Relaxed structures from a DFT study of a Si vacancy near the interface of pseudomorphic Si0.5Ge0.5 on Si(001)

They can include metastable forms and reference structures, such as a clean host or a free molecule. Learned potentials proposed many of the starting structures, and made any amorphous part.

A periodic cell (Ge60Si179, charge -4), relaxed in r2SCAN:
239
Lattice="12.174 0 0 0 12.174 0 0 0 33.1968" pbc="T T T"
Ge 7.895 0.592 0.691
Si 11.575 1.815 0.672
Si 3.028 3.018 0.728
Si 6.657 4.263 0.67
Ge 10.328 5.468 0.667
Ge 1.815 6.666 0.715
Si 5.448 7.964 0.688
Ge 9.102 9.16 0.701
Ge 0.611 10.305 0.697
Si 4.251 11.569 0.724
Ge 0.019 0.021 2.114
Si 3.645 1.208 2.115
Ge 7.242 2.452 2.112
Ge 10.989 3.627 2.102
Si 2.405 4.814 2.115
Ge 6.066 6.109 2.056
Ge 9.778 7.318 2.136
Si 1.22 8.496 2.13
Si 4.886 9.764 2.1
Si 8.475 10.961 2.132
Si 1.86 0.616 3.52
Si 5.441 1.789 3.523
Ge 9.122 3.043 3.529
Si 0.621 4.259 3.526
Ge 4.223 5.475 3.506
Ge 7.893 6.731 3.536
Si 11.632 7.882 3.527
Ge 3.052 9.151 3.517
Si 6.679 10.364 3.517
Ge 10.315 11.559 3.515
Si 6.087 0.001 4.91
Si 0.026 6.067 4.896
Si 3.651 7.308 4.909
Si 7.291 8.569 4.907
Ge 11 9.707 4.918
Si 2.472 11.008 4.913
Ge 9.73 1.216 5.004
Ge 1.226 2.431 4.952
Ge 4.868 3.619 4.952
Ge 8.501 4.877 4.977
Si 7.859 0.618 6.344
Ge 1.849 6.664 6.322
Ge 5.48 7.907 6.301
Ge 9.13 9.098 6.339
Ge 0.656 10.428 6.349
Si 4.276 11.601 6.288
Si 11.584 1.824 6.393
Si 3.044 3.059 6.376
Si 6.694 4.22 6.37
Ge 10.401 5.485 6.366
Si 7.28 2.418 7.736
Si 11.005 3.636 7.747
Ge 4.87 9.786 7.716
Ge 8.572 10.997 7.747
Si 0.028 0.051 7.807
Ge 3.674 1.221 7.759
Si 2.478 4.855 7.761
Ge 6.098 6.057 7.768
Si 9.735 7.291 7.777
Ge 1.219 8.531 7.753
Ge 9.149 3.019 9.104
Si 7.939 6.703 9.141
Si 1.843 0.636 9.188
Si 5.503 1.869 9.164
Ge 0.648 4.251 9.179
Si 4.262 5.45 9.167
Ge 11.547 7.915 9.204
Ge 3.053 9.161 9.196
Ge 6.72 10.375 9.171
Si 10.41 11.556 9.168
Ge 8.538 4.882 10.537
Ge 6.136 0.071 10.6
Ge 9.778 1.191 10.588
Si 1.296 2.438 10.604
Si 4.855 3.647 10.554
Si 0.07 6.094 10.587
Ge 3.689 7.274 10.601
Ge 7.338 8.507 10.589
Si 10.952 9.765 10.588
Si 2.433 11.01 10.559
Si 7.97 0.625 12.036
Ge 11.654 1.808 12.019
Si 3.081 3.078 11.999
Ge 6.688 4.233 11.972
Ge 10.403 5.504 11.958
Si 1.859 6.657 12.002
Si 5.515 7.901 11.996
Si 9.155 9.195 11.984
Ge 0.631 10.371 11.976
Ge 4.245 11.611 11.98
Si 3.673 1.272 13.376
Si 7.361 2.436 13.39
Ge 10.995 3.675 13.431
Si 2.488 4.891 13.42
Ge 6.084 6.088 13.433
Ge 9.73 7.349 13.382
Ge 1.283 8.501 13.396
Ge 4.926 9.742 13.381
Si 8.592 10.986 13.391
Si 0.058 12.154 13.446
Ge 1.918 0.587 14.831
Ge 5.506 1.845 14.781
Si 9.132 3.074 14.789
Si 0.674 4.296 14.787
Si 7.939 6.673 14.797
Ge 11.583 7.958 14.823
Ge 6.77 10.392 14.819
Si 10.406 11.561 14.783
Si 4.264 5.527 14.878
Ge 3.128 9.099 14.877
Si 6.084 0.034 16.223
Ge 9.747 1.226 16.168
Ge 1.245 2.473 16.204
Si 4.887 3.683 16.183
Si 8.542 4.873 16.177
Ge 0.069 6.097 16.228
Ge 7.349 8.477 16.218
Si 11.011 9.793 16.218
Si 3.803 7.347 16.345
Ge 2.617 10.954 16.365
Si 6.71 4.264 17.543
Si 7.913 0.581 17.556
Si 11.571 1.831 17.579
Si 3.091 3.072 17.578
Si 10.351 5.479 17.569
Si 1.918 6.752 17.619
Si 9.188 9.171 17.565
Si 0.656 10.359 17.606
Si 5.589 8.104 17.801
Si 4.519 11.49 17.822
Si 3.65 1.22 18.907
Si 7.274 2.414 18.899
Si 10.939 3.649 18.928
Si 2.463 4.886 18.942
Si 6.122 6.093 18.9
Si 9.779 7.327 18.918
Si 8.227 10.85 18.906
Si 12.096 12.154 18.936
Si 1.384 8.591 18.993
Si 5.795 10.059 19.623
Si 10.168 11.504 20.205
Si 1.794 0.588 20.265
Si 5.443 1.824 20.293
Si 9.096 3.025 20.266
Si 0.606 4.262 20.271
Si 4.287 5.507 20.29
Si 7.923 6.703 20.281
Si 11.636 7.933 20.265
Si 3.33 9.246 20.292
Si 7.085 8.599 21.407
Si 5.945 11.981 21.406
Si 9.66 1.163 21.598
Si 1.18 2.415 21.619
Si 4.848 3.66 21.633
Si 8.5 4.858 21.62
Si 12.155 6.084 21.63
Si 3.624 7.331 21.637
Si 10.873 9.729 21.595
Si 2.391 10.933 21.638
Si 7.768 0.508 22.849
Si 8.964 9.117 22.845
Si 11.502 1.799 22.955
Si 3.009 3.037 22.979
Si 6.671 4.251 22.988
Si 10.315 5.469 22.976
Si 1.802 6.689 22.981
Si 5.467 7.887 22.969
Si 0.532 10.344 22.958
Si 4.217 11.58 22.964
Si 3.614 1.21 24.341
Si 7.248 2.361 24.27
Si 10.913 3.63 24.325
Si 2.396 4.859 24.341
Si 6.055 6.075 24.347
Si 9.651 7.324 24.272
Si 1.161 8.521 24.322
Si 4.828 9.729 24.306
Si 8.452 10.928 24.273
Si 12.121 12.163 24.332
Si 1.781 0.604 25.691
Si 5.444 1.816 25.689
Si 9.072 2.998 25.658
Si 0.564 4.246 25.692
Si 4.226 5.463 25.701
Si 7.881 6.682 25.693
Si 11.492 7.911 25.659
Si 3.002 9.127 25.675
Si 6.651 10.331 25.676
Si 10.277 11.547 25.661
Si 9.695 1.195 27.044
Si 8.484 4.837 27.034
Si 12.12 6.086 27.035
Si 3.608 7.3 27.044
Si 7.266 8.511 27.049
Si 10.906 9.732 27.038
Si 2.398 10.949 27.044
Si 6.053 12.158 27.046
Si 1.179 2.427 27.058
Si 4.841 3.638 27.059
Si 7.873 0.596 28.415
Si 11.527 1.811 28.41
Si 3.012 3.033 28.417
Si 6.667 4.247 28.42
Si 10.308 5.456 28.404
Si 1.782 6.692 28.404
Si 5.439 7.9 28.408
Si 9.09 9.122 28.416
Si 0.569 10.343 28.399
Si 4.226 11.556 28.41
Si 3.623 1.208 29.78
Si 7.273 2.419 29.787
Si 10.929 3.639 29.778
Si 2.408 4.869 29.774
Si 6.053 6.076 29.778
Si 9.699 7.287 29.771
Si 1.185 8.524 29.771
Si 4.839 9.728 29.769
Si 8.492 10.952 29.783
Si 12.154 12.167 29.777
Si 9.106 3.03 31.145
Si 0.592 4.245 31.139
Si 7.873 6.69 31.145
Si 11.533 7.906 31.126
Si 3.02 9.126 31.141
Si 6.659 10.343 31.139
Si 10.33 11.565 31.136
Si 1.809 0.596 31.155
Si 5.442 1.82 31.153
Si 4.233 5.472 31.154
Si 9.751 1.215 32.509
Si 1.218 2.43 32.519
Si 4.828 3.642 32.528
Si 8.466 4.85 32.495
Si 12.161 6.084 32.474
Si 3.65 7.313 32.511
Si 7.26 8.519 32.504
Si 10.938 9.737 32.483
Si 2.454 10.952 32.517
Si 6.038 12.159 32.506

A periodic cell (Ge60Si179, charge -3, net moment 1 μB), relaxed in r2SCAN:
239
Lattice="12.174 0 0 0 12.174 0 0 0 33.1968" pbc="T T T"
Ge 7.895 0.592 0.692
Si 11.575 1.815 0.674
Si 3.028 3.018 0.728
Si 6.657 4.263 0.671
Ge 10.328 5.468 0.667
Ge 1.816 6.666 0.714
Si 5.448 7.963 0.687
Ge 9.101 9.159 0.702
Ge 0.61 10.305 0.698
Si 4.251 11.569 0.725
Ge 0.018 0.02 2.114
Si 3.646 1.207 2.115
Ge 7.243 2.453 2.112
Ge 10.989 3.627 2.103
Si 2.406 4.814 2.115
Ge 6.067 6.11 2.057
Ge 9.779 7.317 2.135
Si 1.22 8.496 2.128
Si 4.886 9.763 2.1
Si 8.475 10.961 2.131
Si 1.859 0.615 3.52
Si 5.441 1.79 3.523
Ge 9.122 3.043 3.529
Si 0.621 4.259 3.527
Ge 4.224 5.475 3.507
Ge 7.894 6.731 3.535
Si 11.632 7.882 3.527
Ge 3.052 9.15 3.516
Si 6.679 10.364 3.517
Ge 10.315 11.559 3.515
Si 6.087 0.001 4.911
Si 0.026 6.068 4.897
Si 3.651 7.308 4.91
Si 7.291 8.568 4.907
Ge 10.999 9.707 4.918
Si 2.471 11.008 4.913
Ge 9.73 1.216 5.003
Ge 1.227 2.431 4.952
Ge 4.869 3.62 4.953
Ge 8.501 4.877 4.976
Si 7.859 0.619 6.344
Ge 1.849 6.665 6.323
Ge 5.48 7.908 6.301
Ge 9.13 9.098 6.338
Ge 0.654 10.427 6.349
Si 4.274 11.601 6.289
Si 11.584 1.823 6.392
Si 3.044 3.059 6.377
Si 6.695 4.221 6.37
Ge 10.401 5.484 6.364
Si 7.282 2.419 7.738
Si 11.005 3.635 7.746
Ge 4.869 9.785 7.716
Ge 8.57 10.997 7.747
Si 0.028 0.051 7.806
Ge 3.673 1.221 7.76
Si 2.478 4.856 7.761
Ge 6.097 6.058 7.768
Si 9.736 7.29 7.776
Ge 1.219 8.532 7.753
Ge 9.151 3.019 9.106
Si 7.939 6.703 9.14
Si 1.842 0.635 9.188
Si 5.503 1.869 9.165
Ge 0.648 4.251 9.179
Si 4.262 5.45 9.168
Ge 11.547 7.915 9.204
Ge 3.053 9.161 9.196
Ge 6.719 10.376 9.171
Si 10.408 11.557 9.168
Ge 8.538 4.883 10.536
Ge 6.135 0.071 10.6
Ge 9.779 1.19 10.589
Si 1.296 2.438 10.604
Si 4.855 3.648 10.556
Si 0.07 6.094 10.588
Ge 3.689 7.274 10.601
Ge 7.339 8.507 10.588
Si 10.951 9.765 10.587
Si 2.433 11.009 10.559
Si 7.969 0.624 12.035
Ge 11.656 1.808 12.02
Si 3.081 3.078 12
Ge 6.689 4.233 11.971
Ge 10.402 5.504 11.958
Si 1.859 6.658 12.002
Si 5.516 7.901 11.995
Si 9.155 9.195 11.983
Ge 0.63 10.371 11.976
Ge 4.244 11.61 11.98
Si 3.672 1.272 13.376
Si 7.361 2.437 13.39
Ge 10.995 3.675 13.429
Si 2.489 4.891 13.421
Ge 6.085 6.089 13.432
Ge 9.73 7.349 13.383
Ge 1.282 8.502 13.396
Ge 4.926 9.741 13.38
Si 8.591 10.987 13.392
Si 0.059 12.153 13.448
Ge 1.919 0.586 14.834
Ge 5.505 1.846 14.781
Si 9.133 3.074 14.788
Si 0.674 4.296 14.786
Si 7.938 6.673 14.797
Ge 11.583 7.958 14.823
Ge 6.77 10.392 14.819
Si 10.405 11.561 14.783
Si 4.265 5.528 14.876
Ge 3.128 9.099 14.876
Si 6.085 0.035 16.221
Ge 9.747 1.227 16.167
Ge 1.245 2.474 16.204
Si 4.887 3.685 16.183
Si 8.543 4.873 16.176
Ge 0.07 6.097 16.229
Ge 7.349 8.478 16.218
Si 11.011 9.794 16.218
Si 3.803 7.349 16.345
Ge 2.618 10.952 16.366
Si 6.711 4.264 17.542
Si 7.912 0.582 17.555
Si 11.57 1.831 17.579
Si 3.091 3.074 17.577
Si 10.352 5.479 17.569
Si 1.918 6.752 17.619
Si 9.187 9.171 17.565
Si 0.657 10.359 17.606
Si 5.59 8.104 17.803
Si 4.521 11.493 17.822
Si 3.649 1.222 18.907
Si 7.274 2.415 18.9
Si 10.939 3.649 18.928
Si 2.463 4.887 18.942
Si 6.123 6.093 18.901
Si 9.781 7.328 18.918
Si 8.224 10.851 18.905
Si 12.095 12.153 18.935
Si 1.386 8.591 18.993
Si 5.793 10.058 19.62
Si 10.166 11.503 20.205
Si 1.792 0.588 20.264
Si 5.442 1.825 20.293
Si 9.095 3.024 20.266
Si 0.605 4.262 20.271
Si 4.287 5.507 20.29
Si 7.924 6.701 20.281
Si 11.637 7.934 20.265
Si 3.332 9.245 20.293
Si 7.082 8.597 21.405
Si 5.944 11.98 21.404
Si 9.659 1.163 21.597
Si 1.18 2.415 21.619
Si 4.848 3.661 21.634
Si 8.5 4.857 21.62
Si 12.155 6.084 21.63
Si 3.624 7.329 21.638
Si 10.873 9.729 21.594
Si 2.391 10.934 21.637
Si 7.768 0.506 22.849
Si 8.962 9.119 22.843
Si 11.501 1.799 22.954
Si 3.008 3.037 22.98
Si 6.671 4.25 22.989
Si 10.315 5.469 22.976
Si 1.801 6.688 22.982
Si 5.467 7.886 22.97
Si 0.532 10.343 22.957
Si 4.217 11.579 22.963
Si 3.615 1.21 24.341
Si 7.247 2.36 24.271
Si 10.913 3.63 24.326
Si 2.396 4.859 24.342
Si 6.056 6.074 24.348
Si 9.649 7.324 24.27
Si 1.161 8.521 24.322
Si 4.829 9.729 24.307
Si 8.452 10.928 24.274
Si 12.121 12.163 24.331
Si 1.781 0.604 25.689
Si 5.444 1.815 25.69
Si 9.072 2.998 25.657
Si 0.565 4.245 25.693
Si 4.226 5.463 25.7
Si 7.881 6.682 25.694
Si 11.49 7.912 25.657
Si 3.003 9.126 25.675
Si 6.65 10.331 25.676
Si 10.277 11.547 25.661
Si 9.695 1.196 27.044
Si 8.485 4.837 27.034
Si 12.118 6.087 27.033
Si 3.609 7.299 27.044
Si 7.267 8.512 27.049
Si 10.905 9.733 27.038
Si 2.398 10.949 27.044
Si 6.053 12.158 27.046
Si 1.18 2.426 27.058
Si 4.841 3.638 27.059
Si 7.873 0.596 28.415
Si 11.527 1.811 28.411
Si 3.013 3.033 28.418
Si 6.667 4.247 28.42
Si 10.308 5.455 28.405
Si 1.781 6.693 28.403
Si 5.439 7.899 28.408
Si 9.09 9.122 28.416
Si 0.57 10.343 28.399
Si 4.226 11.556 28.41
Si 3.624 1.208 29.781
Si 7.273 2.419 29.788
Si 10.93 3.639 29.779
Si 2.408 4.87 29.773
Si 6.053 6.076 29.777
Si 9.699 7.287 29.771
Si 1.185 8.524 29.771
Si 4.84 9.727 29.768
Si 8.492 10.952 29.784
Si 12.155 12.167 29.777
Si 9.107 3.029 31.145
Si 0.593 4.245 31.139
Si 7.874 6.69 31.144
Si 11.533 7.906 31.126
Si 3.02 9.126 31.14
Si 6.659 10.342 31.139
Si 10.331 11.564 31.136
Si 1.81 0.596 31.155
Si 5.442 1.82 31.154
Si 4.233 5.473 31.153
Si 9.751 1.215 32.51
Si 1.219 2.429 32.52
Si 4.828 3.643 32.527
Si 8.467 4.85 32.496
Si 12.161 6.084 32.474
Si 3.65 7.314 32.511
Si 7.26 8.519 32.504
Si 10.937 9.737 32.485
Si 2.454 10.952 32.518
Si 6.039 12.159 32.507

A periodic cell (Ge60Si179, charge -2), relaxed in r2SCAN:
239
Lattice="12.174 0 0 0 12.174 0 0 0 33.1968" pbc="T T T"
Ge 7.91 0.587 0.691
Si 11.59 1.809 0.675
Si 3.046 3.015 0.732
Si 6.68 4.255 0.67
Ge 10.349 5.462 0.663
Ge 1.836 6.663 0.713
Si 5.469 7.954 0.686
Ge 9.117 9.152 0.697
Ge 0.626 10.3 0.696
Si 4.268 11.564 0.726
Ge 0.024 0.013 2.113
Si 3.653 1.202 2.116
Ge 7.251 2.446 2.113
Ge 10.996 3.623 2.103
Si 2.415 4.812 2.115
Ge 6.078 6.101 2.055
Ge 9.787 7.311 2.129
Si 1.229 8.491 2.125
Si 4.894 9.756 2.098
Si 8.481 10.954 2.127
Si 1.859 0.617 3.52
Si 5.442 1.795 3.525
Ge 9.124 3.046 3.529
Si 0.624 4.261 3.526
Ge 4.228 5.479 3.505
Ge 7.898 6.732 3.532
Si 11.633 7.883 3.523
Ge 3.054 9.152 3.514
Si 6.68 10.366 3.516
Ge 10.315 11.559 3.514
Si 6.077 0.004 4.91
Si 0.02 6.071 4.898
Si 3.644 7.311 4.91
Si 7.283 8.568 4.904
Ge 10.991 9.707 4.916
Si 2.463 11.011 4.915
Ge 9.72 1.218 5
Ge 1.219 2.434 4.952
Ge 4.857 3.626 4.953
Ge 8.492 4.879 4.975
Si 7.843 0.632 6.342
Ge 1.838 6.676 6.324
Ge 5.467 7.919 6.301
Ge 9.115 9.105 6.334
Ge 0.64 10.435 6.347
Si 4.26 11.612 6.292
Si 11.568 1.831 6.388
Si 3.029 3.071 6.379
Si 6.676 4.236 6.367
Ge 10.387 5.492 6.36
Si 7.254 2.434 7.735
Si 10.982 3.644 7.744
Ge 4.846 9.795 7.716
Ge 8.543 11.005 7.738
Si 0.003 0.059 7.801
Ge 3.651 1.235 7.763
Si 2.453 4.868 7.766
Ge 6.071 6.071 7.77
Si 9.712 7.297 7.772
Ge 1.198 8.542 7.753
Ge 9.116 3.045 9.101
Si 7.91 6.719 9.14
Si 1.812 0.649 9.185
Si 5.475 1.894 9.169
Ge 0.616 4.265 9.18
Si 4.231 5.473 9.175
Ge 11.517 7.929 9.197
Ge 3.027 9.179 9.198
Ge 6.691 10.395 9.169
Si 10.372 11.575 9.158
Ge 8.501 4.904 10.544
Ge 6.097 0.091 10.598
Ge 9.726 1.21 10.57
Si 1.258 2.45 10.602
Si 4.825 3.675 10.565
Si 0.02 6.107 10.587
Ge 3.644 7.295 10.612
Ge 7.304 8.524 10.584
Si 10.907 9.782 10.573
Si 2.396 11.027 10.56
Si 7.924 0.655 12.033
Ge 11.588 1.839 11.992
Si 3.043 3.097 11.997
Ge 6.654 4.266 11.991
Ge 10.353 5.538 11.976
Si 1.796 6.679 12.003
Si 5.48 7.923 11.994
Si 9.113 9.221 11.98
Ge 0.577 10.395 11.96
Ge 4.205 11.64 11.98
Si 12.144 0.01 13.407
Si 3.64 1.301 13.384
Si 7.32 2.461 13.405
Ge 10.945 3.695 13.427
Si 2.43 4.907 13.411
Ge 9.67 7.39 13.403
Ge 1.183 8.523 13.39
Ge 4.878 9.764 13.371
Si 8.541 11.015 13.384
Ge 6.049 6.131 13.453
Ge 1.812 0.653 14.761
Ge 5.473 1.873 14.813
Si 9.09 3.109 14.802
Si 0.616 4.321 14.784
Si 7.887 6.738 14.846
Ge 3.048 9.111 14.818
Ge 6.719 10.425 14.811
Si 10.342 11.594 14.783
Si 4.21 5.532 14.856
Ge 11.493 8.012 14.873
Si 6.07 0.047 16.243
Ge 9.712 1.257 16.173
Ge 1.209 2.509 16.207
Si 4.861 3.728 16.207
Si 8.502 4.918 16.188
Ge 12.162 6.112 16.225
Ge 2.426 10.983 16.212
Si 3.677 7.345 16.285
Ge 7.288 8.564 16.277
Si 10.86 9.851 16.28
Si 7.897 0.65 17.598
Si 11.545 1.866 17.588
Si 3.069 3.086 17.584
Si 6.684 4.348 17.569
Si 10.291 5.522 17.598
Si 1.837 6.73 17.603
Si 0.565 10.383 17.582
Si 4.259 11.583 17.604
Si 5.445 8.068 17.723
Si 9.044 9.292 17.729
Si 0.002 0.036 18.939
Si 3.685 1.255 18.923
Si 7.264 2.49 18.909
Si 10.921 3.688 18.945
Si 2.445 4.892 18.946
Si 1.193 8.548 18.935
Si 6.079 6.165 18.959
Si 9.69 7.377 18.957
Si 4.947 9.957 19.162
Si 8.315 11.111 19.167
Si 1.859 0.598 20.275
Si 5.588 1.549 20.274
Si 9.091 3.083 20.291
Si 0.607 4.262 20.283
Si 4.295 5.412 20.306
Si 7.85 6.877 20.347
Si 11.547 7.931 20.295
Si 3.038 9.131 20.269
Si 10.335 11.615 20.271
Si 6.404 11.258 20.975
Si 1.234 2.42 21.628
Si 4.935 3.488 21.577
Si 8.489 4.951 21.627
Si -0.001 6.09 21.64
Si 3.676 7.281 21.632
Si 10.924 9.764 21.641
Si 9.73 1.237 21.655
Si 7.202 8.817 21.66
Si 2.442 10.928 21.655
Si 7.836 0.384 22.768
Si 4.46 11.425 22.765
Si 11.579 1.815 22.986
Si 3.096 2.98 22.959
Si 6.704 4.189 22.967
Si 10.345 5.463 22.99
Si 1.847 6.67 22.985
Si 5.507 7.879 23.001
Si 9.112 9.105 23.008
Si 0.599 10.332 22.986
Si 3.753 1.081 24.204
Si 7.311 2.27 24.205
Si 10.963 3.629 24.341
Si 2.462 4.817 24.321
Si 6.092 6.023 24.327
Si 1.221 8.499 24.344
Si 4.858 9.703 24.329
Si 8.55 10.948 24.338
Si 0.009 12.155 24.347
Si 9.748 7.282 24.35
Si 1.9 0.561 25.628
Si 5.502 1.763 25.634
Si 9.108 2.955 25.632
Si 0.628 4.23 25.689
Si 4.271 5.435 25.697
Si 7.916 6.647 25.691
Si 11.575 7.883 25.709
Si 3.051 9.102 25.703
Si 6.705 10.311 25.674
Si 10.361 11.541 25.713
Si 1.261 2.387 27.017
Si 4.889 3.588 27.023
Si 8.521 4.796 27.02
Si 7.308 8.487 27.045
Si 2.445 10.933 27.049
Si 6.099 12.136 27.038
Si 9.751 1.191 27.06
Si 0.018 6.053 27.061
Si 3.655 7.267 27.053
Si 10.968 9.713 27.069
Si 7.915 0.579 28.412
Si 11.598 1.798 28.396
Si 3.065 3.009 28.403
Si 6.702 4.213 28.403
Si 10.349 5.427 28.396
Si 1.837 6.668 28.428
Si 5.483 7.878 28.409
Si 9.13 9.099 28.416
Si 0.624 10.331 28.419
Si 4.272 11.541 28.409
Si 3.66 1.19 29.778
Si 7.307 2.398 29.785
Si 10.981 3.619 29.772
Si 2.455 4.838 29.776
Si 6.089 6.046 29.767
Si 9.736 7.262 29.765
Si 1.23 8.507 29.782
Si 4.875 9.709 29.767
Si 8.524 10.933 29.781
Si 0.019 12.156 29.781
Si 9.144 3.013 31.134
Si 0.631 4.233 31.14
Si 7.905 6.669 31.136
Si 11.563 7.893 31.123
Si 3.058 9.114 31.146
Si 6.689 10.328 31.138
Si 10.359 11.554 31.133
Si 1.843 0.588 31.157
Si 5.472 1.808 31.154
Si 4.271 5.455 31.154
Si 9.771 1.203 32.509
Si 1.242 2.418 32.526
Si 4.854 3.629 32.531
Si 8.496 4.833 32.49
Si 0.015 6.073 32.474
Si 3.677 7.299 32.511
Si 7.284 8.501 32.498
Si 10.958 9.725 32.482
Si 2.477 10.941 32.52
Si 6.06 12.146 32.507
